Relaxed surfaces of AsLuO4 (I41/a)

Miller indices refer to the conventional cell with roughly a = 4.9 Å, c = 11.1 Å. A slab's termination, or an adsorbate's site, needn't be the most stable one. Unless it was free, the lattice is the bulk crystal's, which may come from another functional.

A (001) slab (4 As, 4 Lu and 16 O atoms), relaxed in r2SCAN:
24
Lattice="4.935 0 0 0 4.935 0 0 0 25.2683" pbc="T T F"
O 3.368 2.53 7.598
O 1.567 4.873 7.598
As 2.467 3.701 8.408
Lu 0 1.234 8.581
O 1.251 2.891 9.33
O 3.684 4.511 9.33
O 1.205 0.475 10.405
O 3.73 1.993 10.405
Lu 0 3.701 11.246
As 2.467 1.234 11.256
O 1.717 2.488 12.122
O 3.218 4.914 12.122
O 4.185 2.488 13.146
O 0.75 4.914 13.146
As 0 1.234 14.012
Lu 2.467 3.701 14.023
O 3.672 0.475 14.863
O 1.263 1.993 14.863
O 3.718 2.891 15.939
O 1.217 4.511 15.939
Lu 2.467 1.234 16.687
As 0 3.701 16.86
O 0.901 2.53 17.67
O 4.034 4.873 17.67

A (112) slab (8 As, 8 Lu and 32 O atoms), relaxed in r2SCAN:
48
Lattice="6.5295 0 0 0 6.9791 0 0 0 28.5349" pbc="T T F"
O 1.252 0.133 8.329
O 0.266 2.901 8.66
O 4.524 0.561 9.024
As 1.131 1.479 9.232
O 4.016 4.713 9.374
O 2.563 2.392 9.655
Lu 4.881 2.635 9.851
Lu 1.654 4.373 9.88
As 4.071 6.307 10.019
O 0.151 1.347 10.644
O 2.454 6.298 10.626
O 6.292 4.14 11.05
O 4.823 6.456 11.546
O 2.476 3.961 11.947
O 4.501 2.257 12.026
Lu 6.314 0.871 12.73
O 2.106 1.154 12.651
As 6.291 4.385 12.736
As 3.008 2.573 12.783
O 0.711 5.78 12.94
Lu 3.015 6.084 12.864
O 0.311 2.966 13.486
O 4.801 4.715 13.481
O 4.465 0.507 14.107
O 2.999 2.983 14.428
O 0.624 0.523 15.049
O 2.663 5.754 15.054
O 0.223 4.689 15.595
Lu 4.449 4.385 15.67
As 4.457 0.917 15.752
Lu 1.15 2.619 15.805
As 1.174 6.084 15.799
O 5.358 2.336 15.884
O 2.963 1.233 16.509
O 4.988 6.507 16.588
O 2.641 4.012 16.989
O 1.172 6.329 17.485
O 0.784 2.142 17.891
O 5.01 4.17 17.909
As 3.393 4.161 18.516
Lu 2.583 0.855 18.684
Lu 5.811 6.095 18.655
O 4.901 1.098 18.88
O 3.449 5.756 19.161
As 6.333 2.01 19.303
O 2.94 2.929 19.511
O 0.669 0.588 19.875
O 6.213 3.357 20.206
